Relaxed structures: Immm Nb3B4(001) on F-43m TaRuSb(110)

8 cells of Nb3B4(001) on 3 of TaRuSb(110), with [100] along [001]; the film is strained by −1.3% and −2.2% in the plane and +0.9% along its normal. The learned potential PET-MAD placed the film on the substrate, for up to three pairs of terminations. DFT then relaxed up to 6 Å on each side of the interface, with the rest of the substrate held and the rest of the film rigid, and the same atoms of each slab alone.

The interface (64 B, 48 Nb, 33 Ru, 33 Sb and 33 Ta atoms), relaxed in r2SCAN+rVV10:
211
Lattice="0 6.1405 0 -13.0261 0 0 0 0 50.4" pbc="T T F"
Sb -13.023 2.966 6.958
Sb -8.681 2.966 6.958
Sb -4.339 2.966 6.958
Ru -10.851 4.646 7.269
Ru -6.508 4.646 7.269
Ru -2.166 4.646 7.269
Ta -13.024 6.138 7.27
Ta -8.682 6.138 7.27
Ta -4.34 6.138 7.27
Ta -10.854 3.086 9.24
Ta -6.511 3.086 9.24
Ta -2.169 3.086 9.24
Ru -8.684 1.496 9.31
Ru -4.342 1.496 9.31
Ru 0 1.496 9.31
Sb -10.855 0.018 9.365
Sb -6.513 0.018 9.365
Sb -2.171 0.018 9.365
Sb -8.684 3.068 11.453
Sb -4.342 3.068 11.453
Sb 0 3.068 11.453
Ru -10.855 4.607 11.487
Ru -6.513 4.607 11.487
Ru -2.171 4.607 11.487
Ta -13.024 6.13 11.499
Ta -8.682 6.13 11.499
Ta -4.34 6.13 11.499
Sb -10.855 0 13.637
Sb -6.513 0 13.637
Sb -2.171 0 13.637
Ru -8.684 1.535 13.637
Ru -4.342 1.535 13.637
Ru 0 1.535 13.637
Ta -10.855 3.07 13.637
Ta -6.513 3.07 13.637
Ta -2.171 3.07 13.637
Ta -8.684 0 15.808
Ta -4.342 0 15.808
Ta 0 0 15.808
Sb -8.684 3.07 15.808
Sb -4.342 3.07 15.808
Sb 0 3.07 15.808
Ru -10.855 4.605 15.808
Ru -6.513 4.605 15.808
Ru -2.171 4.605 15.808
Sb -10.855 0 17.979
Sb -6.513 0 17.979
Sb -2.171 0 17.979
Ru -8.684 1.535 17.979
Ru -4.342 1.535 17.979
Ru 0 1.535 17.979
Ta -10.855 3.07 17.979
Ta -6.513 3.07 17.979
Ta -2.171 3.07 17.979
Ta -8.684 0 20.15
Ta -4.342 0 20.15
Ta 0 0 20.15
Sb -8.684 3.07 20.15
Sb -4.342 3.07 20.15
Sb 0 3.07 20.15
Ru -10.855 4.605 20.15
Ru -6.513 4.605 20.15
Ru -2.171 4.605 20.15
Sb -10.855 0 22.321
Sb -6.513 0 22.321
Sb -2.171 0 22.321
Ru -8.684 1.535 22.321
Ru -4.342 1.535 22.321
Ru 0 1.535 22.321
Ta -10.855 3.07 22.321
Ta -6.513 3.07 22.321
Ta -2.171 3.07 22.321
Ta -13.018 0.011 24.483
Ta -8.685 0.007 24.5
Ta -4.352 0.012 24.483
Sb -8.684 3.061 24.507
Sb -4.344 3.093 24.472
Sb 0.001 3.092 24.473
Ru -10.841 4.604 24.494
Ru -6.529 4.604 24.494
Ru -2.171 4.619 24.495
Sb -10.828 0.004 26.647
Sb -6.543 0.005 26.648
Sb -2.172 0.046 26.64
Ru -13.008 1.54 26.599
Ru -4.362 1.541 26.598
Ru -8.685 1.54 26.701
Ta -10.858 3.064 26.676
Ta -6.513 3.066 26.677
Ta -2.173 3.135 26.675
Ta -12.987 6.042 28.727
Ta -4.384 6.042 28.725
Sb -4.278 2.888 28.829
Sb -0.069 2.886 28.831
Ru -10.923 4.586 28.803
Ru -6.45 4.588 28.806
Ru -2.173 4.703 28.833
Ta -8.687 5.988 28.933
Sb -8.685 2.826 29.031
Nb -10.333 1.058 31.157
Nb -7.061 1.059 31.158
Nb -3.838 1.119 31.216
Nb -0.528 1.117 31.214
Nb -10.3 4.141 31.229
Nb -7.092 4.141 31.229
Nb -3.792 4.239 31.199
Nb -0.575 4.237 31.2
B -2.183 2.666 32.041
B -8.697 5.686 32.003
B -11.935 2.641 32.053
B -8.697 2.609 32.084
B -5.457 2.642 32.053
B -11.94 5.71 32.06
B -5.452 5.711 32.06
B -2.183 5.735 32.09
B -11.945 1.102 32.932
B -8.697 1.08 32.902
B -5.448 1.103 32.933
B -2.183 1.126 32.942
B -11.951 4.176 32.932
B -5.442 4.176 32.932
B -2.183 4.193 32.95
B -8.696 4.161 32.959
Nb -10.318 2.632 33.884
Nb -7.075 2.632 33.884
Nb -3.819 2.646 33.862
Nb -0.548 2.646 33.862
Nb -10.322 5.71 33.871
Nb -7.071 5.71 33.871
Nb -3.813 5.72 33.884
Nb -0.554 5.72 33.884
B -11.95 1.106 34.791
B -8.697 1.1 34.79
B -5.443 1.106 34.791
B -2.183 1.112 34.794
B -11.95 4.176 34.794
B -8.697 4.17 34.795
B -5.444 4.176 34.794
B -2.183 4.179 34.794
B -11.953 2.641 35.748
B -8.697 2.637 35.746
B -5.44 2.641 35.748
B -2.183 2.645 35.747
B -11.948 5.712 35.743
B -8.697 5.712 35.748
B -5.445 5.712 35.743
B -2.183 5.716 35.745
Nb -10.325 1.107 36.511
Nb -7.068 1.107 36.511
Nb -3.812 1.107 36.511
Nb -0.555 1.107 36.511
Nb -10.325 4.177 36.511
Nb -7.068 4.177 36.511
Nb -3.812 4.177 36.511
Nb -0.555 4.177 36.511
Nb -11.954 2.642 38.354
Nb -8.697 2.642 38.354
Nb -5.441 2.642 38.354
Nb -2.184 2.642 38.354
Nb -11.954 5.712 38.354
Nb -8.697 5.712 38.354
Nb -5.441 5.712 38.354
Nb -2.184 5.712 38.354
B -10.326 1.106 39.097
B -7.069 1.106 39.097
B -3.813 1.106 39.097
B -0.556 1.106 39.097
B -10.326 4.177 39.097
B -7.069 4.177 39.097
B -3.813 4.177 39.097
B -0.556 4.177 39.097
B -10.326 2.642 40.051
B -7.069 2.642 40.051
B -3.813 2.642 40.051
B -0.556 2.642 40.051
B -10.326 5.713 40.051
B -7.069 5.713 40.051
B -3.813 5.713 40.051
B -0.556 5.713 40.051
Nb -11.953 1.107 40.959
Nb -8.697 1.107 40.959
Nb -5.44 1.107 40.959
Nb -2.184 1.107 40.959
Nb -11.953 4.177 40.959
Nb -8.697 4.177 40.959
Nb -5.44 4.177 40.959
Nb -2.184 4.177 40.959
B -10.325 2.642 41.873
B -7.068 2.642 41.873
B -3.812 2.642 41.873
B -0.555 2.642 41.873
B -10.325 5.712 41.873
B -7.068 5.712 41.873
B -3.812 5.712 41.873
B -0.555 5.712 41.873
B -10.327 1.105 42.81
B -7.07 1.105 42.81
B -3.814 1.105 42.81
B -0.557 1.105 42.81
B -10.327 4.176 42.81
B -7.07 4.176 42.81
B -3.814 4.176 42.81
B -0.557 4.176 42.81
Nb -11.954 2.642 43.538
Nb -8.697 2.642 43.538
Nb -5.441 2.642 43.538
Nb -2.184 2.642 43.538
Nb -11.954 5.712 43.538
Nb -8.697 5.712 43.538
Nb -5.441 5.712 43.538
Nb -2.184 5.712 43.538

The strained slab of Immm Nb3B4(001) alone (64 B and 48 Nb atoms), relaxed in r2SCAN+rVV10:
112
Lattice="0 6.1405 0 -13.0261 0 0 0 0 25.6" pbc="T T F"
Nb -10.329 1.143 6.667
Nb -7.074 1.143 6.667
Nb -3.816 1.143 6.667
Nb -0.561 1.143 6.667
Nb -10.329 4.214 6.667
Nb -7.074 4.214 6.667
Nb -3.816 4.213 6.667
Nb -0.561 4.214 6.667
B -11.958 2.678 7.387
B -8.702 2.678 7.388
B -5.445 2.678 7.387
B -2.188 2.678 7.388
B -11.958 5.749 7.387
B -8.702 5.749 7.388
B -5.445 5.749 7.387
B -2.189 5.749 7.388
B -11.958 1.143 8.296
B -8.701 1.143 8.297
B -5.445 1.143 8.296
B -2.188 1.143 8.297
B -11.958 4.213 8.296
B -8.701 4.213 8.297
B -5.445 4.213 8.296
B -2.188 4.214 8.297
Nb -10.33 2.679 9.245
Nb -7.073 2.679 9.245
Nb -3.817 2.679 9.245
Nb -0.56 2.679 9.245
Nb -10.33 5.749 9.245
Nb -7.073 5.749 9.245
Nb -3.817 5.749 9.245
Nb -0.56 5.749 9.245
B -11.958 1.143 10.162
B -8.702 1.143 10.162
B -5.445 1.143 10.162
B -2.188 1.143 10.162
B -11.958 4.214 10.162
B -8.702 4.213 10.162
B -5.445 4.214 10.162
B -2.188 4.213 10.162
B -11.958 2.678 11.111
B -8.702 2.679 11.111
B -5.445 2.678 11.111
B -2.188 2.679 11.111
B -11.958 5.749 11.111
B -8.702 5.749 11.111
B -5.445 5.749 11.111
B -2.188 5.749 11.111
Nb -10.33 1.143 11.878
Nb -7.073 1.143 11.878
Nb -3.817 1.143 11.878
Nb -0.56 1.143 11.878
Nb -10.33 4.214 11.878
Nb -7.073 4.214 11.878
Nb -3.817 4.214 11.878
Nb -0.56 4.214 11.878
Nb -11.959 2.678 13.721
Nb -8.702 2.678 13.721
Nb -5.446 2.678 13.721
Nb -2.189 2.678 13.721
Nb -11.959 5.749 13.721
Nb -8.702 5.749 13.721
Nb -5.446 5.749 13.721
Nb -2.189 5.749 13.721
B -10.331 1.143 14.464
B -7.074 1.143 14.464
B -3.818 1.143 14.464
B -0.561 1.143 14.464
B -10.331 4.213 14.464
B -7.074 4.213 14.464
B -3.818 4.213 14.464
B -0.561 4.213 14.464
B -10.331 2.679 15.418
B -7.074 2.679 15.418
B -3.818 2.679 15.418
B -0.561 2.679 15.418
B -10.331 5.749 15.418
B -7.074 5.749 15.418
B -3.818 5.749 15.418
B -0.561 5.749 15.418
Nb -11.958 1.143 16.326
Nb -8.702 1.143 16.326
Nb -5.445 1.143 16.326
Nb -2.189 1.143 16.326
Nb -11.958 4.214 16.326
Nb -8.702 4.214 16.326
Nb -5.445 4.214 16.326
Nb -2.189 4.214 16.326
B -10.33 2.679 17.24
B -7.073 2.679 17.24
B -3.817 2.679 17.24
B -0.56 2.679 17.24
B -10.33 5.749 17.24
B -7.073 5.749 17.24
B -3.817 5.749 17.24
B -0.56 5.749 17.24
B -10.332 1.142 18.177
B -7.075 1.142 18.177
B -3.819 1.142 18.177
B -0.562 1.142 18.177
B -10.332 4.212 18.177
B -7.075 4.212 18.177
B -3.819 4.212 18.177
B -0.562 4.212 18.177
Nb -11.959 2.678 18.905
Nb -8.702 2.678 18.905
Nb -5.446 2.678 18.905
Nb -2.189 2.678 18.905
Nb -11.959 5.748 18.905
Nb -8.702 5.748 18.905
Nb -5.446 5.748 18.905
Nb -2.189 5.748 18.905
